Relaxed structures: KNaGeF6

Biaxial strain was applied to KNaGeF6 in the (001) plane. Positive strain is tensile. Indices refer to the conventional cell of the ordered crystal (F-43m). The atoms and the rest of the lattice relaxed, so that the only stress is the imposed one.

KNaGeF6 (F-43m), relaxed in PBE (GPAW):
{"group": "F-43m", "cell": {"a": 8.292}, "sites": [["F", "24g", 0.0286, 0.25, 0.75], ["Ge", "4d", 0.25, 0.25, 0.75], ["K", "4b", 0, 0, 0.5], ["Na", "4c", 0.25, 0.25, 0.25]]}

KNaGeF6 (F-43m), relaxed in SCAN (VASP):
{"group": "F-43m", "cell": {"a": 8.052}, "sites": [["F", "24g", 0.0257, 0.25, 0.25], ["Ge", "4c", 0.25, 0.25, 0.25], ["K", "4b", 0, 0, 0.5], ["Na", "4d", 0.25, 0.25, 0.75]]}

KNaGeF6 (F-43m), -0.5% biaxial strain in the (001) plane, relaxed in PBE (GPAW):
{"group": "I-4m2", "cell": {"a": 5.834, "c": 8.318}, "sites": [["F", "4f", 0, 0.5, 0.0293], ["F", "8h", 0.2223, 0.2777, 0.25], ["Ge", "2c", 0, 0.5, 0.25], ["K", "2b", 0, 0, 0.5], ["Na", "2d", 0, 0.5, 0.75]]}

KNaGeF6 (F-43m), -0.5% biaxial strain in the (001) plane, relaxed in PBEsol (VASP):
{"group": "I-4m2", "cell": {"a": 5.744, "c": 8.184}, "sites": [["F", "4f", 0, 0.5, 0.028], ["F", "8h", 0.2233, 0.2767, 0.25], ["Ge", "2c", 0, 0.5, 0.25], ["K", "2b", 0, 0, 0.5], ["Na", "2d", 0, 0.5, 0.75]]}

KNaGeF6 (F-43m), -1% biaxial strain in the (001) plane, relaxed in PBE (GPAW):
{"group": "I-4m2", "cell": {"a": 5.804, "c": 8.346}, "sites": [["F", "4f", 0, 0.5, 0.03], ["F", "8h", 0.2232, 0.2768, 0.25], ["Ge", "2c", 0, 0.5, 0.25], ["K", "2b", 0, 0, 0.5], ["Na", "2d", 0, 0.5, 0.75]]}

KNaGeF6 (F-43m), -1% biaxial strain in the (001) plane, relaxed in PBEsol (VASP):
{"group": "I-4m2", "cell": {"a": 5.715, "c": 8.205}, "sites": [["F", "4f", 0, 0.5, 0.0285], ["F", "8h", 0.2242, 0.2758, 0.25], ["Ge", "2c", 0, 0.5, 0.25], ["K", "2b", 0, 0, 0.5], ["Na", "2d", 0, 0.5, 0.75]]}

KNaGeF6 (F-43m), -1.5% biaxial strain in the (001) plane, relaxed in PBE (GPAW):
{"group": "I-4m2", "cell": {"a": 5.775, "c": 8.372}, "sites": [["F", "4f", 0, 0.5, 0.0306], ["F", "8h", 0.2241, 0.2759, 0.25], ["Ge", "2c", 0, 0.5, 0.25], ["K", "2b", 0, 0, 0.5], ["Na", "2d", 0, 0.5, 0.75]]}

KNaGeF6 (F-43m), -1.5% biaxial strain in the (001) plane, relaxed in PBEsol (VASP):
{"group": "I-4m2", "cell": {"a": 5.686, "c": 8.228}, "sites": [["F", "4f", 0, 0.5, 0.029], ["F", "8h", 0.225, 0.275, 0.25], ["Ge", "2c", 0, 0.5, 0.25], ["K", "2b", 0, 0, 0.5], ["Na", "2d", 0, 0.5, 0.75]]}

KNaGeF6 (F-43m), -1.5% biaxial strain in the (001) plane, relaxed in SCAN (VASP):
{"group": "I-4m2", "cell": {"a": 5.609, "c": 8.109}, "sites": [["F", "4f", 0, 0.5, 0.027], ["F", "8h", 0.2267, 0.2733, 0.25], ["Ge", "2c", 0, 0.5, 0.25], ["K", "2b", 0, 0, 0.5], ["Na", "2d", 0, 0.5, 0.75]]}

KNaGeF6 (F-43m), -1.5% biaxial strain in the (001) plane, other dimensions held, relaxed in PBE (GPAW):
{"group": "I-4m2", "cell": {"a": 5.775, "c": 8.291}, "sites": [["F", "4f", 0, 0.5, 0.0287], ["F", "8h", 0.224, 0.276, 0.25], ["Ge", "2c", 0, 0.5, 0.25], ["K", "2b", 0, 0, 0.5], ["Na", "2d", 0, 0.5, 0.75]]}

KNaGeF6 (F-43m), -1.5% biaxial strain in the (001) plane, other dimensions held, relaxed in PBEsol (VASP):
{"group": "I-4m2", "cell": {"a": 5.686, "c": 8.163}, "sites": [["F", "4f", 0, 0.5, 0.0276], ["F", "8h", 0.225, 0.275, 0.25], ["Ge", "2c", 0, 0.5, 0.25], ["K", "2b", 0, 0, 0.5], ["Na", "2d", 0, 0.5, 0.75]]}
